Relaxed surfaces of Ga8Se5Te7 (P1)

Miller indices refer to the conventional cell with roughly a = 7.0 Å, b = 9.1 Å, c = 10.7 Å, alpha = 89.8°, beta = 122.4°, gamma = 82.3°. A slab's termination, or an adsorbate's site, needn't be the most stable one. Unless it was free, the lattice is the bulk crystal's, which may come from another functional.

A (01-1) slab (16 Ga, 10 Se and 14 Te atoms), relaxed in r2SCAN+rVV10 with the first 12 atoms held:
40
Lattice="7.0513 0 0 -2.6972 13.119 0 0 0 24.6528" pbc="T T F"
Ga 0.003 0.079 11.338
Te 4.508 5.685 11.318
Te -0.395 12.1 11.311
Se -0.288 2.54 11.415
Ga 2.146 6.647 11.36
Se 1.944 9.12 11.379
Se 3.005 12.419 13.237
Te 3.382 2.361 13.286
Ga 1.029 3.343 13.341
Se 0.811 5.818 13.264
Te -1.435 8.927 13.287
Ga 3.28 9.948 13.284
Se 4.421 5.986 7.037
Te -0.182 2.455 7.138
Se -0.547 12.41 7.1
Te 1.907 8.968 7.194
Ga 4.771 3.777 7.636
Ga -0.205 10.233 7.79
Te 0.941 5.95 9.102
Ga 5.393 6.642 9.118
Te 3.149 12.465 9.077
Ga 0.533 13.08 9.128
Ga 3.077 9.861 9.319
Ga 0.816 3.345 9.357
Se -1.628 9.092 9.371
Te 3.351 2.581 9.467
Te 4.535 5.858 15.119
Te -0.366 12.446 15.15
Ga 6.861 0.137 15.262
Ga 1.986 6.568 15.311
Se -0.186 2.579 15.355
Ga 4.436 3.253 15.454
Te 2.08 9.186 15.541
Ga -0.533 9.826 15.517
Ga 3.763 0.466 17
Ga -1.097 6.964 17.012
Te 0.964 5.575 17.467
Te 3.206 12.326 17.468
Se 3.482 2.685 17.562
Se -1.479 9.162 17.61

A (21-1) slab (32 Ga, 20 Se and 28 Te atoms), relaxed in r2SCAN+rVV10 with the first 25 atoms held:
80
Lattice="12.2154 0 0 -0.0349 13.8226 0 0 0 27.8854" pbc="T T F"
Ga 3.004 4.482 11.411
Ga 0.96 1.17 11.5
Ga 11.243 4.656 11.518
Ga 0.964 8.085 11.535
Ga 11.169 11.501 11.462
Se 5.169 1.114 13.825
Se 6.982 4.528 13.829
Se 5.125 7.98 13.822
Se 3.027 4.574 13.901
Se 7 11.476 13.874
Te 0.978 1.002 14.045
Te 9.316 1.193 14.021
Te 9.283 8.145 13.966
Te 11.2 11.31 14.005
Te 2.852 11.561 13.975
Te 11.216 4.423 14.057
Te 0.969 7.767 14.063
Ga 3.13 2.237 14.647
Ga 9.033 5.617 14.661
Ga 3.085 9.042 14.706
Ga 5.044 5.7 14.808
Ga 7.016 9.192 14.846
Ga 9.059 12.504 14.757
Ga 7.055 2.284 14.881
Ga 5.083 12.678 14.864
Te 9.292 6.168 6.889
Se 7.065 2.665 7.043
Te 2.965 9.426 6.961
Te 9.287 12.995 6.972
Se 5.081 12.906 7.083
Se 3.109 2.599 7.247
Se 5.235 5.934 7.163
Se 7.127 9.66 7.439
Ga 9.734 3.44 7.46
Ga 7.256 0.445 7.835
Ga 5.131 3.621 8.142
Ga 4.981 10.598 8.12
Ga 3.682 0.593 8.197
Ga 7.38 7.136 8.151
Ga 3.666 7.344 8.192
Ga 8.332 11.389 8.726
Te 9.128 3.529 10.426
Se 11.34 6.902 10.437
Te 7.168 13.468 10.366
Se 0.956 3.458 10.531
Se 0.872 10.319 10.459
Se 11.289 13.764 10.453
Te 3.22 0.1 10.709
Te 5.231 3.41 10.71
Te 7.102 6.816 10.693
Te 5.089 10.243 10.668
Te 3.231 7.015 10.752
Se 9.181 10.359 10.771
Ga 9.26 1.076 11.272
Ga 9.271 7.942 11.282
Ga 2.92 11.36 11.311
Se 11.233 2.008 16.563
Se 0.868 5.377 16.637
Se 11.27 8.925 16.722
Se 0.754 12.401 16.871
Se 9.072 12.524 17.182
Te 4.889 5.561 17.419
Te 9.095 5.699 17.446
Te 4.997 12.433 17.43
Ga 2.738 13.568 17.405
Te 7.189 2.054 17.487
Te 3.07 2.313 17.463
Te 3.027 9.136 17.452
Te 7.192 9.088 17.473
Ga 11.11 13.729 17.774
Ga 9.515 3.135 17.926
Ga 0.601 3.29 17.909
Ga 11.492 6.751 17.933
Ga 9.523 10.202 17.897
Ga 2.524 6.578 17.998
Ga 0.645 10.186 18.047
Te 0.841 6.854 20.03
Te 11.152 10.722 20.024
Te 11.228 3.089 20.06
Te 11.272 0.068 20.303

A (001) slab (16 Ga, 10 Se and 14 Te atoms), relaxed in r2SCAN+rVV10 with the first 20 atoms held:
40
Lattice="7.0513 0 0 1.4086 8.9653 0 0 0 31.5159" pbc="T T F"
Se 5.929 7.062 11.611
Se 3.388 1.799 12.481
Ga 7.07 5.141 12.65
Se 2.41 5.619 13.16
Ga 6.132 8.86 13.31
Te 7.085 0.57 13.996
Ga 3.606 3.663 14.11
Te 5.959 4.345 14.82
Ga 2.382 7.344 14.907
Te 4.944 7.847 15.449
Se 2.289 2.939 16.067
Se 1.228 6.552 16.94
Ga 3.401 0.969 17.05
Te 5.972 1.527 17.481
Ga 2.58 4.688 17.8
Te 4.879 5.473 18.568
Ga 1.503 8.393 18.59
Te 2.431 0.177 19.283
Ga 5.87 3.287 19.437
Te 1.398 3.714 19.967
Se 1.055 2.377 7.189
Se 6.979 5.973 7.944
Te 4.671 0.893 8.522
Ga 2.042 0.835 8.579
Ga 1.187 4.159 8.809
Ga 7.227 7.67 9.542
Te 3.549 4.857 9.616
Te 2.562 8.288 10.358
Ga 4.619 2.721 10.457
Te 7.162 3.083 11.069
Se 7.231 7.796 20.636
Se 4.653 2.402 21.417
Ga 1.2 5.786 21.549
Se 3.597 6.244 22.172
Ga 6.049 0.549 22.414
Ga 5.09 4.411 22.621
Te 1.275 1.382 23.263
Ga 4.071 8.278 23.368
Te 7.237 4.932 23.792
Te 6.239 8.762 24.557

A (001) slab (16 Ga, 10 Se and 14 Te atoms), relaxed in r2SCAN+rVV10 with the first 20 atoms held:
40
Lattice="7.0513 0 0 1.4086 8.9653 0 0 0 31.5159" pbc="T T F"
Se 5.929 7.062 11.611
Se 3.388 1.799 12.481
Ga 7.07 5.141 12.65
Se 2.41 5.619 13.16
Ga 6.132 8.86 13.31
Te 7.085 0.57 13.996
Ga 3.606 3.663 14.11
Te 5.959 4.345 14.82
Ga 2.382 7.344 14.907
Te 4.944 7.847 15.449
Se 2.289 2.939 16.067
Se 1.228 6.552 16.94
Ga 3.401 0.969 17.05
Te 5.972 1.527 17.481
Ga 2.58 4.688 17.8
Te 4.879 5.473 18.568
Ga 1.503 8.393 18.59
Te 2.431 0.177 19.283
Ga 5.87 3.287 19.437
Te 1.398 3.714 19.967
Se 1.052 2.366 7.195
Se 6.979 5.97 7.943
Te 4.676 0.89 8.522
Ga 2.047 0.821 8.578
Ga 1.185 4.153 8.809
Ga 7.227 7.666 9.544
Te 3.558 4.849 9.59
Te 2.566 8.273 10.356
Ga 4.621 2.717 10.462
Te 7.165 3.082 11.069
Se 7.23 7.797 20.632
Se 4.652 2.413 21.419
Ga 1.213 5.791 21.554
Se 3.613 6.265 22.148
Ga 6.045 0.551 22.415
Ga 5.15 4.462 22.522
Te 1.274 1.38 23.262
Ga 4.065 8.274 23.392
Te 7.24 4.939 23.796
Te 6.241 8.769 24.564

A (010) slab (16 Ga, 10 Se and 14 Te atoms), relaxed in r2SCAN+rVV10 with the first 20 atoms held:
40
Lattice="7.0513 0 0 -1.2885 8.9599 0 0 0 31.4843" pbc="T T F"
Se 2.22 8.401 11.65
Se 1.121 4.743 12.531
Ga 4.702 1.356 12.638
Te 0.23 0.797 13.026
Ga 2.438 6.643 13.393
Te 4.791 5.886 14.022
Ga 1.412 2.889 14.152
Te 3.711 2.067 14.88
Ga -1.15 7.994 14.971
Se 1.242 7.451 15.412
Se 0.06 3.614 16.072
Ga 1.213 5.585 17.007
Se 4.761 8.894 16.962
Te 3.776 5.009 17.471
Ga 0.334 1.837 17.791
Te 2.671 1.093 18.489
Ga 4.963 7.07 18.634
Te 0.274 6.338 19.258
Ga 3.642 3.264 19.438
Te 6.213 2.794 19.964
Se 5.765 4.113 7.165
Se 4.587 0.541 7.973
Te 2.346 5.627 8.508
Ga -0.284 5.657 8.541
Ga 5.86 2.357 8.818
Te 1.201 1.693 9.579
Ga 3.502 7.793 9.569
Te 5.896 7.152 10.341
Ga 2.275 3.823 10.461
Te 4.806 3.43 11.073
Se 3.683 7.689 20.68
Se 2.548 4.104 21.513
Ga 6.047 0.731 21.574
Te 1.603 0.172 21.899
Ga 3.891 6.005 22.496
Ga 3.011 2.16 22.814
Te 6.128 5.113 23.4
Ga 0.6 7.079 23.46
Te 5.168 1.474 23.9
Se 2.662 6.652 24.424
